Crystal record: AgGa3AsPSe2 (Pmm2)

This crystal was modelled from AgGa3As2Se2 (P-4m2; itself a constructed crystal) by making a 1 + 1 superlattice of As and P (100) planes (on the ordered crystal's own axes).

HSE06: hybrid DFT (VASP), gave the structure
r2SCAN: meta-GGA DFT (VASP), relaxed for itself
PET-MAD-S 1.6: machine-learned potential, relaxed for itself

Computing times, on virtual CPUs of a shared Intel Xeon server
Method | k-points | One run
HSE06 (VASP) | 3×3×1 | not given
r2SCAN (VASP) | 6×6×2 | not given
SCAN (GPAW) | 6×6×2 | 2.9 min on 2 CPUs
ωB97X (VASP) | 4×4×1 | not given
PET-MAD-S 1.6 | n/a | under 1 s on 1 CPU
One run is the wall time to compute the 8-atom cell from scratch, at fixed geometry with those k-points, plus any analysis of its bands, orbitals and charges, which differs between methods. Semilocal runs correct the energies, forces and stresses of HSE06 (VASP) for a coarse k-mesh, and a single run's time leaves them out.

The formation energy's elemental references include orthorhombic P. The HSE06 k-mesh is coarse, which can put its gap about 0.1 eV off.

Property | Method and value
Band gap (eV) | HSE06 gives 1.28, r2SCAN gives 0.69
Formation energy (eV/atom) | HSE06 gives −0.520, r2SCAN gives −0.493, PET-MAD-S 1.6 gives −0.494
Volume per atom (Å³) | HSE06 gives 23.30, r2SCAN gives 23.14, PET-MAD-S 1.6 gives 23.17
Bulk modulus (GPa) | PET-MAD-S 1.6 gives 61
Harmonic-mean electron mass (m_e) | r2SCAN gives 0.086
Harmonic-mean hole mass (m_e) | r2SCAN gives 0.23

In HSE06 the gap is direct; the valence edge is mainly Se p and As p. ωB97X typically makes a semiconductor's gap 4.2 eV too wide. The hybrid ωB97X in the program VASP disagrees on the band gap, giving 5.63 eV. PBEsol in the program VASP disagrees on the band gap, giving 0.18 eV.

At 0 K, PET-MAD-S 1.6 finds no imaginary vibration in a supercell of 32 atoms.

The crystal is orthorhombic (Pmm2). Its primitive cell in POSCAR format:
AgGa3AsPSe2
1.0
-3.9519 0 0
0 0 -3.9487
0 -11.9426 0
Ga P As Se Ag
3 1 1 2 1
Direct
0 0 0.4938
0.5 0.5 0.2705
0.5 0.5 0.7334
0.5 0 0.3818
0 0.5 0.6141
0.5 0 0.8534
0 0.5 0.1508
0 0 0.0021